Relaxed structures from a DFT study of these cases:
- MoO2Cl2 adsorbed on a full inhibitor layer of thiophene (bound by thiophene → C4H3S* + ½ H2; 3.9 per nm²) on bare TiN(100)
- the reaction MoO2Cl2 → MoO2Cl* + Cl* at a full inhibitor layer of thiophene (bound by thiophene → C4H3S* + ½ H2; 3.9 per nm²) on bare TiN(100)
- the reaction [C4H3S]* + MoO2Cl2 → Cl* + [C4H3S]MoO2Cl* at a full inhibitor layer of thiophene (bound by thiophene → C4H3S* + ½ H2; 3.9 per nm²) on bare TiN(100)
- MoO2Cl2 adsorbed on a full inhibitor layer of thiophene (bound by thiophene → C4H3S* + ½ H2; 3.9 per nm²), less one molecule per cell, on bare TiN(100)
- the reaction MoO2Cl2 → MoO2Cl* + Cl* at a full inhibitor layer of thiophene (bound by thiophene → C4H3S* + ½ H2; 3.9 per nm²), less one molecule per cell, on bare TiN(100)

They can include metastable forms and reference structures, such as a clean host or a free molecule. Learned potentials proposed many of the starting structures, and made any amorphous part.

A slab (C28Cl2H21MoN80O2S7Ti80), relaxed in r2SCAN+rVV10 with the first 80 atoms held:
221
Lattice="13.3585 0 0 0 13.3585 0 0 0 25" pbc="T T F"
N 0 0 6
N 6.679 0 6
Ti 4.676 0.668 6
Ti 11.355 0.668 6
N 2.672 1.336 6
N 9.351 1.336 6
Ti 0.668 2.004 6
Ti 7.347 2.004 6
N 5.343 2.672 6
N 12.023 2.672 6
Ti 3.34 3.34 6
Ti 10.019 3.34 6
N 1.336 4.008 6
N 8.015 4.008 6
Ti 6.011 4.676 6
Ti 12.691 4.676 6
N 4.008 5.343 6
N 10.687 5.343 6
Ti 2.004 6.011 6
Ti 8.683 6.011 6
N 0 6.679 6
N 6.679 6.679 6
Ti 4.676 7.347 6
Ti 11.355 7.347 6
N 2.672 8.015 6
N 9.351 8.015 6
Ti 0.668 8.683 6
Ti 7.347 8.683 6
N 5.343 9.351 6
N 12.023 9.351 6
Ti 3.34 10.019 6
Ti 10.019 10.019 6
N 1.336 10.687 6
N 8.015 10.687 6
Ti 6.011 11.355 6
Ti 12.691 11.355 6
N 4.008 12.023 6
N 10.687 12.023 6
Ti 2.004 12.691 6
Ti 8.683 12.691 6
Ti 0 0 8.112
Ti 6.679 0 8.112
N 4.676 0.668 8.112
N 11.355 0.668 8.112
Ti 2.672 1.336 8.112
Ti 9.351 1.336 8.112
N 0.668 2.004 8.112
N 7.347 2.004 8.112
Ti 5.343 2.672 8.112
Ti 12.023 2.672 8.112
N 3.34 3.34 8.112
N 10.019 3.34 8.112
Ti 1.336 4.008 8.112
Ti 8.015 4.008 8.112
N 6.011 4.676 8.112
N 12.691 4.676 8.112
Ti 4.008 5.343 8.112
Ti 10.687 5.343 8.112
N 2.004 6.011 8.112
N 8.683 6.011 8.112
Ti 0 6.679 8.112
Ti 6.679 6.679 8.112
N 4.676 7.347 8.112
N 11.355 7.347 8.112
Ti 2.672 8.015 8.112
Ti 9.351 8.015 8.112
N 0.668 8.683 8.112
N 7.347 8.683 8.112
Ti 5.343 9.351 8.112
Ti 12.023 9.351 8.112
N 3.34 10.019 8.112
N 10.019 10.019 8.112
Ti 1.336 10.687 8.112
Ti 8.015 10.687 8.112
N 6.011 11.355 8.112
N 12.691 11.355 8.112
Ti 4.008 12.023 8.112
Ti 10.687 12.023 8.112
N 2.004 12.691 8.112
N 8.683 12.691 8.112
N 6.679 0 10.244
N 13.354 0 10.247
Ti 4.675 0.689 10.216
Ti 11.362 0.664 10.233
N 2.673 1.336 10.243
N 9.355 1.343 10.246
Ti 0.674 1.987 10.236
Ti 7.351 2.021 10.233
N 5.349 2.676 10.244
Ti 3.357 3.327 10.228
Ti 10.005 3.336 10.245
N 1.334 4.004 10.241
N 8.018 4.013 10.249
Ti 6.025 4.68 10.234
Ti 12.67 4.701 10.23
N 4.014 5.348 10.247
Ti 1.994 6.02 10.196
Ti 11.358 7.334 10.238
Ti 4.708 7.361 10.235
Ti 0.63 8.682 10.231
Ti 7.32 8.665 10.245
N 5.341 9.35 10.242
Ti 3.35 9.997 10.231
Ti 10.029 10.005 10.239
N 1.336 10.683 10.249
Ti 6.012 11.324 10.216
Ti 12.69 11.363 10.236
N 4.001 12.022 10.242
Ti 1.976 12.707 10.228
Ti 8.693 12.719 10.232
N 12.024 2.676 10.254
N 10.683 5.34 10.261
Ti 8.692 6.009 10.26
N 0 6.68 10.253
N 6.688 6.673 10.262
N 2.668 8.015 10.251
N 9.347 8.014 10.257
N 12.015 9.352 10.251
N 8.019 10.686 10.255
N 10.684 12.021 10.252
Ti 6.675 0.018 12.239
N 2.048 6.008 12.182
Ti 4.017 12.007 12.231
N 4.676 0.629 12.273
N 11.377 0.664 12.336
Ti 2.679 1.332 12.3
N 7.337 2.003 12.346
Ti 12.027 2.664 12.25
N 3.339 3.354 12.32
Ti 1.349 4.013 12.271
Ti 8.01 3.994 12.304
N 5.988 4.664 12.298
N 12.707 4.667 12.316
Ti 4.013 5.353 12.266
N 8.7 6.009 12.319
N 11.37 7.345 12.327
Ti 2.649 8.003 12.279
Ti 9.362 8.016 12.289
N 0.655 8.696 12.338
N 7.347 8.679 12.348
N 9.986 10.036 12.306
Ti 1.335 10.694 12.272
Ti 7.992 10.695 12.283
N 12.678 11.346 12.332
N 6.006 11.39 12.283
Ti 10.684 12.021 12.26
N 2.022 12.689 12.305
N 0.67 2.019 12.367
Ti 5.333 2.69 12.444
N 10.021 3.326 12.357
Ti 13.339 6.685 12.389
N 4.677 7.345 12.37
Ti 5.305 9.338 12.437
Ti 12.043 9.362 12.447
N 3.32 10.018 12.366
N 8.676 12.688 12.351
Ti 0.012 0.022 12.469
Ti 9.35 1.328 12.479
Ti 6.684 6.709 12.517
Ti 10.711 5.317 12.602
O 10.864 5.353 14.415
C 5.008 2.259 14.518
C 0.807 6.464 14.468
C 5.502 9.728 14.532
C 9.428 1.229 14.591
C 6.899 6.321 14.622
C 11.549 9.348 14.552
C 0.275 13.124 14.587
S 1.481 4.904 14.797
C 1.796 7.395 14.803
H 1.587 8.462 14.807
S 3.346 1.903 14.912
S 7.702 4.81 14.858
S 10.316 8.177 15.015
S 7.134 10.035 15.009
S 1.345 11.826 15.015
C 3.084 5.476 15.133
C 3.054 6.853 15.168
H 9.965 3.204 15.294
C 5.792 1.594 15.436
H 6.876 1.64 15.411
H 3.912 7.451 15.442
H 12.118 11.218 15.435
S 9.169 13.081 15.395
H 3.869 4.824 15.493
H 3.604 10.032 15.527
C 11.516 10.323 15.509
C 9.729 2.179 15.55
C 4.685 10.118 15.573
C 13.057 0.223 15.755
H 12.341 1.039 15.773
C 6.352 6.661 15.848
H 5.843 7.602 16.012
C 3.725 0.853 16.226
Mo 11.227 5.987 16.152
C 5.078 0.825 16.403
C 7.2 4.58 16.475
C 9.837 9.011 16.464
C 6.719 10.71 16.535
C 10.596 10.123 16.593
C 5.365 10.649 16.707
C 0.963 11.857 16.691
H 2.946 0.4 16.82
Cl 12.326 4.038 16.771
C 9.732 1.701 16.885
C 6.513 5.694 16.877
C 0.091 12.886 16.934
C 9.445 0.362 16.962
H 7.511 3.721 17.048
O 9.86 5.902 17.09
H 9.109 8.575 17.13
H 5.559 0.273 17.2
H 7.472 11.048 17.23
Cl 12.741 7.32 17.304
H 10.53 10.793 17.442
H 1.411 11.169 17.392
H 4.869 10.967 17.616
H 9.953 2.319 17.746
H 9.381 13.107 17.848
H 6.158 5.827 17.891
H 13.097 13.14 17.926

A slab (C28Cl2H21MoN80O2S7Ti80), relaxed in r2SCAN+rVV10 with the first 80 atoms held:
221
Lattice="13.3585 0 0 0 13.3585 0 0 0 25" pbc="T T F"
N 0 0 6
N 6.679 0 6
Ti 4.676 0.668 6
Ti 11.355 0.668 6
N 2.672 1.336 6
N 9.351 1.336 6
Ti 0.668 2.004 6
Ti 7.347 2.004 6
N 5.343 2.672 6
N 12.023 2.672 6
Ti 3.34 3.34 6
Ti 10.019 3.34 6
N 1.336 4.008 6
N 8.015 4.008 6
Ti 6.011 4.676 6
Ti 12.691 4.676 6
N 4.008 5.343 6
N 10.687 5.343 6
Ti 2.004 6.011 6
Ti 8.683 6.011 6
N 0 6.679 6
N 6.679 6.679 6
Ti 4.676 7.347 6
Ti 11.355 7.347 6
N 2.672 8.015 6
N 9.351 8.015 6
Ti 0.668 8.683 6
Ti 7.347 8.683 6
N 5.343 9.351 6
N 12.023 9.351 6
Ti 3.34 10.019 6
Ti 10.019 10.019 6
N 1.336 10.687 6
N 8.015 10.687 6
Ti 6.011 11.355 6
Ti 12.691 11.355 6
N 4.008 12.023 6
N 10.687 12.023 6
Ti 2.004 12.691 6
Ti 8.683 12.691 6
Ti 0 0 8.112
Ti 6.679 0 8.112
N 4.676 0.668 8.112
N 11.355 0.668 8.112
Ti 2.672 1.336 8.112
Ti 9.351 1.336 8.112
N 0.668 2.004 8.112
N 7.347 2.004 8.112
Ti 5.343 2.672 8.112
Ti 12.023 2.672 8.112
N 3.34 3.34 8.112
N 10.019 3.34 8.112
Ti 1.336 4.008 8.112
Ti 8.015 4.008 8.112
N 6.011 4.676 8.112
N 12.691 4.676 8.112
Ti 4.008 5.343 8.112
Ti 10.687 5.343 8.112
N 2.004 6.011 8.112
N 8.683 6.011 8.112
Ti 0 6.679 8.112
Ti 6.679 6.679 8.112
N 4.676 7.347 8.112
N 11.355 7.347 8.112
Ti 2.672 8.015 8.112
Ti 9.351 8.015 8.112
N 0.668 8.683 8.112
N 7.347 8.683 8.112
Ti 5.343 9.351 8.112
Ti 12.023 9.351 8.112
N 3.34 10.019 8.112
N 10.019 10.019 8.112
Ti 1.336 10.687 8.112
Ti 8.015 10.687 8.112
N 6.011 11.355 8.112
N 12.691 11.355 8.112
Ti 4.008 12.023 8.112
Ti 10.687 12.023 8.112
N 2.004 12.691 8.112
N 8.683 12.691 8.112
N 6.684 0.003 10.243
Ti 4.683 0.686 10.206
Ti 11.373 0.684 10.249
N 2.672 1.334 10.244
Ti 0.663 1.99 10.233
Ti 7.357 2.028 10.236
N 5.353 2.677 10.246
Ti 3.363 3.34 10.228
N 1.337 3.999 10.237
Ti 6.001 4.691 10.24
Ti 12.661 4.667 10.221
Ti 2.021 6 10.204
N 13.357 6.678 10.248
Ti 4.699 7.348 10.241
Ti 11.341 7.345 10.233
N 9.339 8.019 10.243
Ti 0.635 8.703 10.238
Ti 7.318 8.665 10.241
N 5.339 9.346 10.24
Ti 3.35 9.993 10.228
Ti 10.035 10.007 10.229
N 1.336 10.682 10.243
Ti 6.007 11.328 10.215
Ti 12.688 11.358 10.243
N 4 12.02 10.238
Ti 1.972 12.69 10.228
Ti 8.696 12.729 10.228
N 9.36 1.347 10.254
N 12.028 2.671 10.266
Ti 10.028 3.33 10.255
N 8.018 4.016 10.255
N 4.007 5.348 10.254
N 10.681 5.342 10.259
Ti 8.689 6.01 10.256
N 6.685 6.673 10.264
N 2.666 8.01 10.252
N 12.016 9.352 10.253
N 8.017 10.69 10.25
N 10.687 12.03 10.257
N 13.355 13.354 10.261
Ti 6.674 0.023 12.242
N 4.679 0.62 12.244
N 1.982 6.019 12.234
Ti 4.02 12.002 12.227
N 11.387 0.662 12.347
Ti 2.691 1.317 12.289
N 0.703 1.986 12.323
N 7.347 2.012 12.344
N 3.348 3.332 12.312
Ti 1.349 4.008 12.294
Ti 8.021 4.004 12.305
N 5.983 4.665 12.32
N 12.714 4.685 12.263
N 8.703 6.018 12.319
Ti 0.006 6.68 12.259
N 11.357 7.351 12.287
Ti 2.652 8 12.27
Ti 9.335 8.029 12.291
N 3.322 10.012 12.346
N 9.983 10.054 12.275
Ti 1.335 10.666 12.29
Ti 7.989 10.702 12.26
N 12.674 11.336 12.332
N 6.008 11.388 12.291
Ti 10.682 12.023 12.272
N 2.026 12.687 12.287
N 8.674 12.692 12.326
Ti 5.343 2.7 12.436
Ti 12.049 2.673 12.397
N 10.022 3.342 12.37
Ti 3.995 5.354 12.391
N 4.673 7.349 12.375
N 0.656 8.676 12.385
N 7.338 8.693 12.354
Ti 5.308 9.352 12.448
Ti 0.024 0.002 12.51
Ti 9.345 1.334 12.493
Ti 6.674 6.711 12.505
Ti 12.03 9.351 12.486
Ti 10.71 5.348 12.604
O 11.043 5.399 14.376
C 5.094 2.145 14.49
C 11.447 9.264 14.544
C 9.403 1.079 14.596
C 3.33 5.412 14.613
C 6.905 6.329 14.614
C 5.385 9.716 14.556
C 0.372 12.945 14.627
Cl 12.449 2.881 14.766
S 1.855 4.4 14.803
S 10.086 8.226 14.817
S 1.478 11.622 14.849
S 3.482 1.646 14.905
S 7.841 4.897 14.884
C 2.931 6.74 14.984
H 4.215 4.98 15.089
H 3.672 7.526 15.092
S 6.972 10.082 15.102
H 7.037 1.495 15.188
C 0.773 5.754 15.16
C 1.588 6.937 15.215
S 9.479 12.813 15.194
C 5.96 1.382 15.25
H 9.639 3.004 15.55
H 1.145 7.894 15.471
H 3.456 9.727 15.545
C 4.525 9.894 15.625
C 9.59 1.929 15.669
C 11.574 10.055 15.663
Mo 12.278 5.453 15.831
C 6.296 6.628 15.818
H 12.334 10.815 15.754
C 13.25 13.26 15.883
C 3.979 0.406 15.994
H 12.542 0.702 16.047
H 5.678 7.507 15.951
C 5.34 0.424 16.104
C 9.675 8.881 16.346
O 12.16 6.996 16.444
C 7.326 4.648 16.499
C 1.234 11.464 16.542
H 3.258 13.185 16.551
C 10.61 9.818 16.685
C 6.502 10.472 16.703
C 5.149 10.298 16.836
H 5.886 13.128 16.77
C 9.772 13.28 16.816
C 9.783 1.289 16.918
C 6.532 5.7 16.87
H 8.87 8.466 16.933
C 0.386 12.457 16.95
H 7.676 3.813 17.086
H 1.752 10.724 17.133
H 7.223 10.769 17.45
H 9.897 12.551 17.601
Cl 12.43 4.13 17.719
H 10.636 10.296 17.657
H 4.623 10.453 17.771
H 9.944 1.816 17.851
H 6.135 5.81 17.872
H 0.122 12.615 17.989

A slab (C28Cl2H21MoN80O2S7Ti80), relaxed in r2SCAN+rVV10 with the first 80 atoms held:
221
Lattice="13.3585 0 0 0 13.3585 0 0 0 25" pbc="T T F"
N 0 0 6
N 6.679 0 6
Ti 4.676 0.668 6
Ti 11.355 0.668 6
N 2.672 1.336 6
N 9.351 1.336 6
Ti 0.668 2.004 6
Ti 7.347 2.004 6
N 5.343 2.672 6
N 12.023 2.672 6
Ti 3.34 3.34 6
Ti 10.019 3.34 6
N 1.336 4.008 6
N 8.015 4.008 6
Ti 6.011 4.676 6
Ti 12.691 4.676 6
N 4.008 5.343 6
N 10.687 5.343 6
Ti 2.004 6.011 6
Ti 8.683 6.011 6
N 0 6.679 6
N 6.679 6.679 6
Ti 4.676 7.347 6
Ti 11.355 7.347 6
N 2.672 8.015 6
N 9.351 8.015 6
Ti 0.668 8.683 6
Ti 7.347 8.683 6
N 5.343 9.351 6
N 12.023 9.351 6
Ti 3.34 10.019 6
Ti 10.019 10.019 6
N 1.336 10.687 6
N 8.015 10.687 6
Ti 6.011 11.355 6
Ti 12.691 11.355 6
N 4.008 12.023 6
N 10.687 12.023 6
Ti 2.004 12.691 6
Ti 8.683 12.691 6
Ti 0 0 8.112
Ti 6.679 0 8.112
N 4.676 0.668 8.112
N 11.355 0.668 8.112
Ti 2.672 1.336 8.112
Ti 9.351 1.336 8.112
N 0.668 2.004 8.112
N 7.347 2.004 8.112
Ti 5.343 2.672 8.112
Ti 12.023 2.672 8.112
N 3.34 3.34 8.112
N 10.019 3.34 8.112
Ti 1.336 4.008 8.112
Ti 8.015 4.008 8.112
N 6.011 4.676 8.112
N 12.691 4.676 8.112
Ti 4.008 5.343 8.112
Ti 10.687 5.343 8.112
N 2.004 6.011 8.112
N 8.683 6.011 8.112
Ti 0 6.679 8.112
Ti 6.679 6.679 8.112
N 4.676 7.347 8.112
N 11.355 7.347 8.112
Ti 2.672 8.015 8.112
Ti 9.351 8.015 8.112
N 0.668 8.683 8.112
N 7.347 8.683 8.112
Ti 5.343 9.351 8.112
Ti 12.023 9.351 8.112
N 3.34 10.019 8.112
N 10.019 10.019 8.112
Ti 1.336 10.687 8.112
Ti 8.015 10.687 8.112
N 6.011 11.355 8.112
N 12.691 11.355 8.112
Ti 4.008 12.023 8.112
Ti 10.687 12.023 8.112
N 2.004 12.691 8.112
N 8.683 12.691 8.112
N 6.679 0.001 10.245
N 13.353 0 10.248
Ti 4.674 0.69 10.217
Ti 11.36 0.665 10.235
N 2.672 1.336 10.243
N 9.354 1.343 10.247
Ti 0.674 1.987 10.237
Ti 7.352 2.021 10.233
N 5.349 2.676 10.245
Ti 3.356 3.327 10.229
Ti 10.006 3.337 10.246
N 1.334 4.004 10.241
N 8.017 4.012 10.25
Ti 6.025 4.681 10.234
Ti 12.67 4.701 10.229
N 4.015 5.347 10.247
Ti 1.994 6.02 10.196
Ti 11.357 7.335 10.238
Ti 4.706 7.36 10.237
Ti 0.631 8.682 10.233
Ti 7.321 8.666 10.247
N 5.341 9.349 10.243
Ti 3.349 9.997 10.232
Ti 10.028 10.006 10.24
N 1.336 10.683 10.249
Ti 6.013 11.324 10.217
Ti 12.69 11.362 10.237
N 4.001 12.022 10.243
Ti 1.976 12.706 10.229
Ti 8.692 12.718 10.233
N 12.024 2.676 10.257
N 10.682 5.34 10.259
Ti 8.691 6.008 10.26
N -0.001 6.68 10.253
N 6.688 6.674 10.263
N 2.668 8.016 10.251
N 9.347 8.014 10.258
N 12.015 9.352 10.252
N 8.018 10.686 10.255
N 10.684 12.021 10.253
Ti 6.675 0.019 12.239
N 2.048 6.008 12.181
Ti 4.017 12.009 12.23
N 4.676 0.63 12.273
N 11.376 0.664 12.337
Ti 2.677 1.332 12.3
N 7.335 2.003 12.347
Ti 12.027 2.666 12.254
N 3.339 3.354 12.318
Ti 1.349 4.014 12.271
Ti 8.01 3.994 12.305
N 5.988 4.665 12.299
N 12.706 4.668 12.317
Ti 4.013 5.354 12.265
N 8.701 6.01 12.318
N 11.369 7.344 12.327
Ti 2.647 8.002 12.282
Ti 9.363 8.016 12.289
N 0.654 8.696 12.338
N 7.347 8.679 12.348
N 9.986 10.036 12.306
Ti 1.336 10.693 12.274
Ti 7.991 10.696 12.286
N 12.677 11.346 12.333
N 6.005 11.391 12.283
Ti 10.683 12.02 12.261
N 2.022 12.689 12.303
N 0.67 2.019 12.368
Ti 5.334 2.689 12.444
N 10.021 3.327 12.356
Ti 13.339 6.685 12.387
N 4.678 7.345 12.37
Ti 5.305 9.336 12.436
Ti 12.043 9.362 12.449
N 3.32 10.018 12.366
N 8.675 12.689 12.351
Ti 0.009 0.022 12.47
Ti 9.349 1.327 12.477
Ti 6.684 6.709 12.519
Ti 10.711 5.318 12.6
O 10.856 5.354 14.41
C 5.003 2.256 14.518
C 0.827 6.473 14.462
C 5.511 9.726 14.53
C 9.425 1.226 14.589
C 6.903 6.321 14.625
C 11.553 9.343 14.553
C 0.28 13.118 14.587
S 1.495 4.914 14.8
C 1.818 7.404 14.794
H 1.611 8.472 14.792
S 3.341 1.903 14.909
S 7.703 4.808 14.857
S 10.323 8.171 15.022
S 7.145 10.036 15
S 1.35 11.815 15.003
C 3.099 5.483 15.134
C 3.074 6.86 15.165
H 9.96 3.2 15.294
C 5.784 1.595 15.442
H 6.869 1.64 15.42
H 3.933 7.456 15.435
H 12.123 11.214 15.434
S 9.174 13.075 15.391
C 9.728 2.174 15.549
H 3.882 4.83 15.499
H 3.616 10.049 15.525
C 11.522 10.319 15.51
C 4.697 10.134 15.567
C 13.069 0.21 15.762
H 12.355 1.027 15.789
C 6.357 6.658 15.852
H 5.853 7.601 16.019
C 3.714 0.859 16.228
Mo 11.229 5.969 16.151
C 5.067 0.83 16.41
C 7.202 4.574 16.474
C 9.849 9.002 16.472
C 6.735 10.734 16.517
C 10.606 10.118 16.597
Cl 12.334 4.007 16.716
C 5.381 10.68 16.692
C 0.974 11.834 16.68
H 2.932 0.408 16.821
C 9.74 1.692 16.883
C 6.518 5.689 16.879
C 0.106 12.863 16.934
C 9.458 0.353 16.958
H 7.511 3.713 17.044
O 9.868 5.876 17.098
H 9.123 8.568 17.14
H 5.544 0.284 17.213
H 7.49 11.079 17.205
Cl 12.752 7.291 17.301
H 10.54 10.788 17.446
H 1.425 11.14 17.374
H 4.888 11.012 17.598
H 9.966 2.309 17.744
H 9.399 13.095 17.843
H 6.165 5.821 17.894
H 13.118 13.11 17.93

A slab (C28Cl2H21MoN80O2S7Ti80, net moment 0.9 μB), relaxed in r2SCAN+rVV10 with the first 80 atoms held:
221
Lattice="13.3585 0 0 0 13.3585 0 0 0 25" pbc="T T F"
N 0 0 6
N 6.679 0 6
Ti 4.676 0.668 6
Ti 11.355 0.668 6
N 2.672 1.336 6
N 9.351 1.336 6
Ti 0.668 2.004 6
Ti 7.347 2.004 6
N 5.343 2.672 6
N 12.023 2.672 6
Ti 3.34 3.34 6
Ti 10.019 3.34 6
N 1.336 4.008 6
N 8.015 4.008 6
Ti 6.011 4.676 6
Ti 12.691 4.676 6
N 4.008 5.343 6
N 10.687 5.343 6
Ti 2.004 6.011 6
Ti 8.683 6.011 6
N 0 6.679 6
N 6.679 6.679 6
Ti 4.676 7.347 6
Ti 11.355 7.347 6
N 2.672 8.015 6
N 9.351 8.015 6
Ti 0.668 8.683 6
Ti 7.347 8.683 6
N 5.343 9.351 6
N 12.023 9.351 6
Ti 3.34 10.019 6
Ti 10.019 10.019 6
N 1.336 10.687 6
N 8.015 10.687 6
Ti 6.011 11.355 6
Ti 12.691 11.355 6
N 4.008 12.023 6
N 10.687 12.023 6
Ti 2.004 12.691 6
Ti 8.683 12.691 6
Ti 0 0 8.112
Ti 6.679 0 8.112
N 4.676 0.668 8.112
N 11.355 0.668 8.112
Ti 2.672 1.336 8.112
Ti 9.351 1.336 8.112
N 0.668 2.004 8.112
N 7.347 2.004 8.112
Ti 5.343 2.672 8.112
Ti 12.023 2.672 8.112
N 3.34 3.34 8.112
N 10.019 3.34 8.112
Ti 1.336 4.008 8.112
Ti 8.015 4.008 8.112
N 6.011 4.676 8.112
N 12.691 4.676 8.112
Ti 4.008 5.343 8.112
Ti 10.687 5.343 8.112
N 2.004 6.011 8.112
N 8.683 6.011 8.112
Ti 0 6.679 8.112
Ti 6.679 6.679 8.112
N 4.676 7.347 8.112
N 11.355 7.347 8.112
Ti 2.672 8.015 8.112
Ti 9.351 8.015 8.112
N 0.668 8.683 8.112
N 7.347 8.683 8.112
Ti 5.343 9.351 8.112
Ti 12.023 9.351 8.112
N 3.34 10.019 8.112
N 10.019 10.019 8.112
Ti 1.336 10.687 8.112
Ti 8.015 10.687 8.112
N 6.011 11.355 8.112
N 12.691 11.355 8.112
Ti 4.008 12.023 8.112
Ti 10.687 12.023 8.112
N 2.004 12.691 8.112
N 8.683 12.691 8.112
N 6.679 0 10.244
N 13.354 -0.001 10.247
Ti 4.675 0.69 10.216
Ti 11.362 0.664 10.234
N 2.673 1.336 10.244
N 9.355 1.343 10.247
Ti 0.675 1.987 10.236
Ti 7.352 2.021 10.234
N 5.35 2.676 10.244
Ti 3.357 3.326 10.229
Ti 10.005 3.336 10.243
N 1.334 4.004 10.241
N 8.018 4.013 10.249
Ti 6.026 4.68 10.234
Ti 12.669 4.702 10.227
N 4.014 5.348 10.247
Ti 1.993 6.02 10.197
Ti 11.358 7.334 10.235
Ti 4.708 7.361 10.236
Ti 0.629 8.681 10.233
Ti 7.32 8.665 10.246
N 5.341 9.35 10.242
Ti 3.35 9.997 10.231
Ti 10.029 10.006 10.239
N 1.336 10.683 10.249
Ti 6.012 11.324 10.216
Ti 12.69 11.363 10.236
N 4.001 12.022 10.242
Ti 1.976 12.707 10.228
Ti 8.693 12.72 10.232
N 12.025 2.676 10.252
N 10.683 5.34 10.261
Ti 8.693 6.008 10.26
N 0 6.68 10.253
N 6.689 6.673 10.262
N 2.668 8.015 10.251
N 9.347 8.014 10.255
N 12.015 9.352 10.252
N 8.018 10.686 10.255
N 10.684 12.021 10.252
Ti 6.675 0.02 12.239
Ti 12.027 2.666 12.247
N 2.048 6.008 12.186
Ti 4.017 12.007 12.231
N 4.677 0.63 12.274
N 11.377 0.664 12.336
Ti 2.679 1.332 12.301
N 7.337 2.004 12.347
N 3.339 3.354 12.32
Ti 1.351 4.012 12.27
Ti 8.011 3.995 12.303
N 5.989 4.664 12.299
N 12.7 4.667 12.315
Ti 4.014 5.353 12.262
N 8.706 6.01 12.321
N 11.364 7.34 12.328
Ti 2.648 8.003 12.278
Ti 9.363 8.014 12.284
N 0.655 8.695 12.339
N 7.347 8.679 12.349
N 9.986 10.036 12.307
Ti 1.336 10.693 12.272
Ti 7.992 10.696 12.282
N 12.678 11.345 12.333
N 6.006 11.39 12.283
Ti 10.684 12.021 12.259
N 2.022 12.689 12.305
N 0.67 2.02 12.367
Ti 5.333 2.69 12.444
N 10.027 3.332 12.355
Ti 13.337 6.685 12.388
N 4.677 7.344 12.372
Ti 5.305 9.338 12.438
Ti 12.042 9.365 12.443
N 3.319 10.018 12.366
N 8.676 12.69 12.352
Ti 0.012 0.022 12.468
Ti 9.35 1.325 12.477
Ti 6.682 6.71 12.515
Ti 10.712 5.318 12.623
O 10.868 5.345 14.426
C 5.006 2.263 14.519
C 0.791 6.465 14.469
C 5.498 9.727 14.532
C 9.422 1.229 14.591
C 6.896 6.32 14.621
C 11.552 9.354 14.553
C 0.274 13.127 14.587
S 1.458 4.903 14.8
C 1.776 7.393 14.817
H 1.57 8.461 14.816
S 3.345 1.905 14.912
S 7.7 4.81 14.862
S 10.314 8.192 15.027
S 7.129 10.035 15.012
S 1.346 11.832 15.018
C 3.054 5.472 15.167
C 3.028 6.848 15.201
H 9.971 3.2 15.294
C 5.79 1.602 15.44
H 6.874 1.65 15.416
H 12.123 11.232 15.417
S 9.141 13.085 15.396
H 3.835 4.816 15.529
H 3.883 7.445 15.487
H 3.598 10.034 15.522
C 11.52 10.338 15.5
C 9.724 2.178 15.551
C 4.678 10.12 15.57
C 13.052 0.225 15.754
H 12.333 1.037 15.771
C 6.343 6.66 15.844
H 5.832 7.601 16.004
C 3.724 0.859 16.229
Mo 11.218 5.995 16.176
C 5.076 0.834 16.408
C 7.194 4.583 16.479
C 9.839 9.039 16.47
C 6.71 10.712 16.537
C 10.6 10.151 16.587
C 5.355 10.651 16.705
C 0.962 11.864 16.693
H 2.945 0.405 16.824
Cl 12.301 4.04 16.796
C 9.712 1.702 16.887
C 6.505 5.697 16.876
C 0.087 12.889 16.934
C 9.411 0.367 16.964
H 7.502 3.724 17.054
O 9.851 5.932 17.117
H 9.109 8.612 17.139
H 5.557 0.285 17.208
H 7.462 11.05 17.234
Cl 12.733 7.323 17.324
H 10.534 10.832 17.427
H 1.412 11.178 17.396
H 4.857 10.972 17.612
H 9.932 2.32 17.749
H 6.145 5.831 17.889
H 9.333 13.114 17.851
H 13.091 13.142 17.926
